Relaxed surfaces of KAs15Zn4Ba7Ni9Ru3Ge (Pmm2)

Miller indices refer to the conventional cell with roughly a = 4.1 Å, b = 4.1 Å, c = 49.9 Å. A slab's termination, or an adsorbate's site, needn't be the most stable one. Unless it was free, the lattice is the bulk crystal's, which may come from another functional.

A (001) slab with H added as an adsorbate (30 As, 14 Ba, 2 Ge, 1 H, 2 K, 18 Ni, 6 Ru and 8 Zn atoms), relaxed in RPBE with the first 77 atoms held:
81
Lattice="5.8864 0 0 -0.0047 5.8864 0 0 0 67.3381" pbc="T T F"
K 0 0 7.213
As 2.943 0 8.789
As -0.002 2.943 8.789
Zn 1.47 1.472 10.261
Zn 4.414 1.472 10.261
Zn 1.468 4.415 10.261
Zn 4.411 4.415 10.261
As 0 0 11.923
As 2.941 2.943 11.923
Ba 2.943 0 13.578
Ba -0.002 2.943 13.578
As 0 0 15.599
As 2.941 2.943 15.599
Ni 1.47 1.472 16.743
Ni 4.414 1.472 16.738
Ni 1.468 4.415 16.738
Ni 4.411 4.415 16.743
As 2.943 0 17.903
As -0.002 2.943 17.903
Ba 0 0 19.797
Ba 2.941 2.943 19.797
As 2.943 0 21.647
As -0.002 2.943 21.647
Ni 1.47 1.472 22.817
Ni 4.414 1.472 22.82
Ni 1.468 4.415 22.82
Ni 4.411 4.415 22.817
As 0 0 23.978
As 2.941 2.943 23.978
Ba 2.943 0 25.837
Ba -0.002 2.943 25.837
As 0 0 27.775
As 2.941 2.943 27.775
Ru 1.47 1.472 29.062
Ru 4.414 1.472 29.057
Ru 1.468 4.415 29.057
Ru 4.411 4.415 29.062
As 2.943 0 30.343
As -0.002 2.943 30.343
Ba 0 0 32.212
Ba 2.941 2.943 32.212
As 2.943 0 34.166
As -0.002 2.943 34.166
Ni 1.47 1.472 35.436
Ru 4.414 1.472 35.439
Ru 1.468 4.415 35.439
Ni 4.411 4.415 35.436
As 0 0 36.719
As 2.941 2.943 36.719
Ba 2.943 0 38.683
Ba -0.002 2.943 38.683
As 0 0 40.503
As 2.941 2.943 40.503
Ni 1.47 1.472 41.671
Ni 4.414 1.472 41.672
Ni 1.468 4.415 41.672
Ni 4.411 4.415 41.671
As 2.943 0 42.838
As -0.002 2.943 42.838
Ba 0 0 44.686
Ba 2.941 2.943 44.686
As 2.943 0 46.582
As -0.002 2.943 46.582
Ni 1.47 1.472 47.744
Ni 4.414 1.472 47.749
Ni 1.468 4.415 47.749
Ni 4.411 4.415 47.744
As 0 0 48.891
As 2.941 2.943 48.891
Ba 2.943 0 50.889
Ba -0.002 2.943 50.889
As 0 0 52.54
As 2.941 2.943 52.54
Zn 1.47 1.472 54.234
Zn 4.414 1.472 54.199
Zn 1.468 4.415 54.199
Zn 4.411 4.415 54.234
Ge -0.002 2.944 55.602
Ge 2.943 0 55.831
H 0.001 2.946 57.195
K 2.942 2.944 57.396

A (001) slab with H added as an adsorbate (30 As, 14 Ba, 2 Ge, 1 H, 2 K, 18 Ni, 6 Ru and 8 Zn atoms), relaxed in RPBE with the first 77 atoms held:
81
Lattice="5.8864 0 0 -0.0047 5.8864 0 0 0 67.3381" pbc="T T F"
K 0 0 7.213
As 2.943 0 8.789
As -0.002 2.943 8.789
Zn 1.47 1.472 10.261
Zn 4.414 1.472 10.261
Zn 1.468 4.415 10.261
Zn 4.411 4.415 10.261
As 0 0 11.923
As 2.941 2.943 11.923
Ba 2.943 0 13.578
Ba -0.002 2.943 13.578
As 0 0 15.599
As 2.941 2.943 15.599
Ni 1.47 1.472 16.743
Ni 4.414 1.472 16.738
Ni 1.468 4.415 16.738
Ni 4.411 4.415 16.743
As 2.943 0 17.903
As -0.002 2.943 17.903
Ba 0 0 19.797
Ba 2.941 2.943 19.797
As 2.943 0 21.647
As -0.002 2.943 21.647
Ni 1.47 1.472 22.817
Ni 4.414 1.472 22.82
Ni 1.468 4.415 22.82
Ni 4.411 4.415 22.817
As 0 0 23.978
As 2.941 2.943 23.978
Ba 2.943 0 25.837
Ba -0.002 2.943 25.837
As 0 0 27.775
As 2.941 2.943 27.775
Ru 1.47 1.472 29.062
Ru 4.414 1.472 29.057
Ru 1.468 4.415 29.057
Ru 4.411 4.415 29.062
As 2.943 0 30.343
As -0.002 2.943 30.343
Ba 0 0 32.212
Ba 2.941 2.943 32.212
As 2.943 0 34.166
As -0.002 2.943 34.166
Ni 1.47 1.472 35.436
Ru 4.414 1.472 35.439
Ru 1.468 4.415 35.439
Ni 4.411 4.415 35.436
As 0 0 36.719
As 2.941 2.943 36.719
Ba 2.943 0 38.683
Ba -0.002 2.943 38.683
As 0 0 40.503
As 2.941 2.943 40.503
Ni 1.47 1.472 41.671
Ni 4.414 1.472 41.672
Ni 1.468 4.415 41.672
Ni 4.411 4.415 41.671
As 2.943 0 42.838
As -0.002 2.943 42.838
Ba 0 0 44.686
Ba 2.941 2.943 44.686
As 2.943 0 46.582
As -0.002 2.943 46.582
Ni 1.47 1.472 47.744
Ni 4.414 1.472 47.749
Ni 1.468 4.415 47.749
Ni 4.411 4.415 47.744
As 0 0 48.891
As 2.941 2.943 48.891
Ba 2.943 0 50.889
Ba -0.002 2.943 50.889
As 0 0 52.54
As 2.941 2.943 52.54
Zn 1.47 1.472 54.234
Zn 4.414 1.472 54.199
Zn 1.468 4.415 54.199
Zn 4.411 4.415 54.234
Ge 3.043 0.065 55.885
H 1.014 4.146 55.929
Ge 5.83 2.791 55.987
K 2.904 3.007 57.598

A (001) slab with CO added as an adsorbate (30 As, 14 Ba, 1 C, 2 Ge, 2 K, 18 Ni, 1 O, 6 Ru and 8 Zn atoms), relaxed in RPBE with the first 77 atoms held:
82
Lattice="5.8864 0 0 -0.0047 5.8864 0 0 0 67.3381" pbc="T T F"
K 0 0 7.213
As 2.943 0 8.789
As -0.002 2.943 8.789
Zn 1.47 1.472 10.261
Zn 4.414 1.472 10.261
Zn 1.468 4.415 10.261
Zn 4.411 4.415 10.261
As 0 0 11.923
As 2.941 2.943 11.923
Ba 2.943 0 13.578
Ba -0.002 2.943 13.578
As 0 0 15.599
As 2.941 2.943 15.599
Ni 1.47 1.472 16.743
Ni 4.414 1.472 16.738
Ni 1.468 4.415 16.738
Ni 4.411 4.415 16.743
As 2.943 0 17.903
As -0.002 2.943 17.903
Ba 0 0 19.797
Ba 2.941 2.943 19.797
As 2.943 0 21.647
As -0.002 2.943 21.647
Ni 1.47 1.472 22.817
Ni 4.414 1.472 22.82
Ni 1.468 4.415 22.82
Ni 4.411 4.415 22.817
As 0 0 23.978
As 2.941 2.943 23.978
Ba 2.943 0 25.837
Ba -0.002 2.943 25.837
As 0 0 27.775
As 2.941 2.943 27.775
Ru 1.47 1.472 29.062
Ru 4.414 1.472 29.057
Ru 1.468 4.415 29.057
Ru 4.411 4.415 29.062
As 2.943 0 30.343
As -0.002 2.943 30.343
Ba 0 0 32.212
Ba 2.941 2.943 32.212
As 2.943 0 34.166
As -0.002 2.943 34.166
Ni 1.47 1.472 35.436
Ru 4.414 1.472 35.439
Ru 1.468 4.415 35.439
Ni 4.411 4.415 35.436
As 0 0 36.719
As 2.941 2.943 36.719
Ba 2.943 0 38.683
Ba -0.002 2.943 38.683
As 0 0 40.503
As 2.941 2.943 40.503
Ni 1.47 1.472 41.671
Ni 4.414 1.472 41.672
Ni 1.468 4.415 41.672
Ni 4.411 4.415 41.671
As 2.943 0 42.838
As -0.002 2.943 42.838
Ba 0 0 44.686
Ba 2.941 2.943 44.686
As 2.943 0 46.582
As -0.002 2.943 46.582
Ni 1.47 1.472 47.744
Ni 4.414 1.472 47.749
Ni 1.468 4.415 47.749
Ni 4.411 4.415 47.744
As 0 0 48.891
As 2.941 2.943 48.891
Ba 2.943 0 50.889
Ba -0.002 2.943 50.889
As 0 0 52.54
As 2.941 2.943 52.54
Zn 1.47 1.472 54.234
Zn 4.414 1.472 54.199
Zn 1.468 4.415 54.199
Zn 4.411 4.415 54.234
Ge 2.944 0 55.896
Ge -0.002 2.944 55.884
K 2.924 2.942 57.654
C 0.327 3.146 59.365
O 5.165 3.21 59.836

A (001) slab with CO added as an adsorbate (30 As, 14 Ba, 1 C, 2 Ge, 2 K, 18 Ni, 1 O, 6 Ru and 8 Zn atoms), relaxed in RPBE with the first 77 atoms held:
82
Lattice="5.8864 0 0 -0.0047 5.8864 0 0 0 67.3381" pbc="T T F"
K 2.941 2.943 7.282
Ge 2.943 0 8.956
Ge -0.002 2.943 8.956
Zn 1.47 1.472 10.604
Zn 4.414 1.472 10.639
Zn 1.468 4.415 10.639
Zn 4.411 4.415 10.604
As 0 0 12.298
As 2.941 2.943 12.298
Ba 2.943 0 13.949
Ba -0.002 2.943 13.949
As 0 0 15.947
As 2.941 2.943 15.947
Ni 1.47 1.472 17.094
Ni 4.414 1.472 17.089
Ni 1.468 4.415 17.089
Ni 4.411 4.415 17.094
As 2.943 0 18.256
As -0.002 2.943 18.256
Ba 0 0 20.152
Ba 2.941 2.943 20.152
As 2.943 0 22
As -0.002 2.943 22
Ni 1.47 1.472 23.168
Ni 4.414 1.472 23.166
Ni 1.468 4.415 23.166
Ni 4.411 4.415 23.168
As 0 0 24.335
As 2.941 2.943 24.335
Ba 2.943 0 26.155
Ba -0.002 2.943 26.155
As 0 0 28.119
As 2.941 2.943 28.119
Ni 1.47 1.472 29.402
Ru 4.414 1.472 29.4
Ru 1.468 4.415 29.4
Ni 4.411 4.415 29.402
As 2.943 0 30.672
As -0.002 2.943 30.672
Ba 0 0 32.626
Ba 2.941 2.943 32.626
As 2.943 0 34.495
As -0.002 2.943 34.495
Ru 1.47 1.472 35.776
Ru 4.414 1.472 35.781
Ru 1.468 4.415 35.781
Ru 4.411 4.415 35.776
As 0 0 37.063
As 2.941 2.943 37.063
Ba 2.943 0 39.002
Ba -0.002 2.943 39.002
As 0 0 40.861
As 2.941 2.943 40.861
Ni 1.47 1.472 42.021
Ni 4.414 1.472 42.018
Ni 1.468 4.415 42.018
Ni 4.411 4.415 42.021
As 2.943 0 43.192
As -0.002 2.943 43.192
Ba 0 0 45.041
Ba 2.941 2.943 45.041
As 2.943 0 46.935
As -0.002 2.943 46.935
Ni 1.47 1.472 48.095
Ni 4.414 1.472 48.1
Ni 1.468 4.415 48.1
Ni 4.411 4.415 48.095
As 0 0 49.239
As 2.941 2.943 49.239
Ba 2.943 0 51.26
Ba -0.002 2.943 51.26
As 0 0 52.915
As 2.941 2.943 52.915
Zn 1.47 1.472 54.577
Zn 4.414 1.472 54.577
Zn 1.468 4.415 54.577
Zn 4.411 4.415 54.577
As 2.944 0.001 56.048
As 5.883 2.942 56.048
K 0.005 5.876 57.672
C 3.986 1.877 59.472
O 3.2 2.651 59.769

A (001) slab with CO added as an adsorbate (30 As, 14 Ba, 1 C, 2 Ge, 2 K, 18 Ni, 1 O, 6 Ru and 8 Zn atoms), relaxed in RPBE with the first 77 atoms held:
82
Lattice="5.8864 0 0 -0.0047 5.8864 0 0 0 67.3381" pbc="T T F"
K 0 0 7.213
As 2.943 0 8.789
As -0.002 2.943 8.789
Zn 1.47 1.472 10.261
Zn 4.414 1.472 10.261
Zn 1.468 4.415 10.261
Zn 4.411 4.415 10.261
As 0 0 11.923
As 2.941 2.943 11.923
Ba 2.943 0 13.578
Ba -0.002 2.943 13.578
As 0 0 15.599
As 2.941 2.943 15.599
Ni 1.47 1.472 16.743
Ni 4.414 1.472 16.738
Ni 1.468 4.415 16.738
Ni 4.411 4.415 16.743
As 2.943 0 17.903
As -0.002 2.943 17.903
Ba 0 0 19.797
Ba 2.941 2.943 19.797
As 2.943 0 21.647
As -0.002 2.943 21.647
Ni 1.47 1.472 22.817
Ni 4.414 1.472 22.82
Ni 1.468 4.415 22.82
Ni 4.411 4.415 22.817
As 0 0 23.978
As 2.941 2.943 23.978
Ba 2.943 0 25.837
Ba -0.002 2.943 25.837
As 0 0 27.775
As 2.941 2.943 27.775
Ru 1.47 1.472 29.062
Ru 4.414 1.472 29.057
Ru 1.468 4.415 29.057
Ru 4.411 4.415 29.062
As 2.943 0 30.343
As -0.002 2.943 30.343
Ba 0 0 32.212
Ba 2.941 2.943 32.212
As 2.943 0 34.166
As -0.002 2.943 34.166
Ni 1.47 1.472 35.436
Ru 4.414 1.472 35.439
Ru 1.468 4.415 35.439
Ni 4.411 4.415 35.436
As 0 0 36.719
As 2.941 2.943 36.719
Ba 2.943 0 38.683
Ba -0.002 2.943 38.683
As 0 0 40.503
As 2.941 2.943 40.503
Ni 1.47 1.472 41.671
Ni 4.414 1.472 41.672
Ni 1.468 4.415 41.672
Ni 4.411 4.415 41.671
As 2.943 0 42.838
As -0.002 2.943 42.838
Ba 0 0 44.686
Ba 2.941 2.943 44.686
As 2.943 0 46.582
As -0.002 2.943 46.582
Ni 1.47 1.472 47.744
Ni 4.414 1.472 47.749
Ni 1.468 4.415 47.749
Ni 4.411 4.415 47.744
As 0 0 48.891
As 2.941 2.943 48.891
Ba 2.943 0 50.889
Ba -0.002 2.943 50.889
As 0 0 52.54
As 2.941 2.943 52.54
Zn 1.47 1.472 54.234
Zn 4.414 1.472 54.199
Zn 1.468 4.415 54.199
Zn 4.411 4.415 54.234
Ge 2.943 -0.001 55.895
Ge -0.003 2.943 55.895
K 2.941 2.942 57.648
C 3.432 3.393 60.894
O 3.679 3.639 61.983

A (001) slab (30 As, 14 Ba, 2 Ge, 2 K, 18 Ni, 6 Ru and 8 Zn atoms), relaxed in RPBE with the first 77 atoms held:
80
Lattice="5.8864 0 0 -0.0047 5.8864 0 0 0 67.3381" pbc="T T F"
K 0 0 7.213
As 2.943 0 8.789
As -0.002 2.943 8.789
Zn 1.47 1.472 10.261
Zn 4.414 1.472 10.261
Zn 1.468 4.415 10.261
Zn 4.411 4.415 10.261
As 0 0 11.923
As 2.941 2.943 11.923
Ba 2.943 0 13.578
Ba -0.002 2.943 13.578
As 0 0 15.599
As 2.941 2.943 15.599
Ni 1.47 1.472 16.743
Ni 4.414 1.472 16.738
Ni 1.468 4.415 16.738
Ni 4.411 4.415 16.743
As 2.943 0 17.903
As -0.002 2.943 17.903
Ba 0 0 19.797
Ba 2.941 2.943 19.797
As 2.943 0 21.647
As -0.002 2.943 21.647
Ni 1.47 1.472 22.817
Ni 4.414 1.472 22.82
Ni 1.468 4.415 22.82
Ni 4.411 4.415 22.817
As 0 0 23.978
As 2.941 2.943 23.978
Ba 2.943 0 25.837
Ba -0.002 2.943 25.837
As 0 0 27.775
As 2.941 2.943 27.775
Ru 1.47 1.472 29.062
Ru 4.414 1.472 29.057
Ru 1.468 4.415 29.057
Ru 4.411 4.415 29.062
As 2.943 0 30.343
As -0.002 2.943 30.343
Ba 0 0 32.212
Ba 2.941 2.943 32.212
As 2.943 0 34.166
As -0.002 2.943 34.166
Ni 1.47 1.472 35.436
Ru 4.414 1.472 35.439
Ru 1.468 4.415 35.439
Ni 4.411 4.415 35.436
As 0 0 36.719
As 2.941 2.943 36.719
Ba 2.943 0 38.683
Ba -0.002 2.943 38.683
As 0 0 40.503
As 2.941 2.943 40.503
Ni 1.47 1.472 41.671
Ni 4.414 1.472 41.672
Ni 1.468 4.415 41.672
Ni 4.411 4.415 41.671
As 2.943 0 42.838
As -0.002 2.943 42.838
Ba 0 0 44.686
Ba 2.941 2.943 44.686
As 2.943 0 46.582
As -0.002 2.943 46.582
Ni 1.47 1.472 47.744
Ni 4.414 1.472 47.749
Ni 1.468 4.415 47.749
Ni 4.411 4.415 47.744
As 0 0 48.891
As 2.941 2.943 48.891
Ba 2.943 0 50.889
Ba -0.002 2.943 50.889
As 0 0 52.54
As 2.941 2.943 52.54
Zn 1.47 1.472 54.234
Zn 4.414 1.472 54.199
Zn 1.468 4.415 54.199
Zn 4.411 4.415 54.234
Ge 2.944 0 55.896
Ge 5.883 2.943 55.896
K 2.939 2.943 57.584
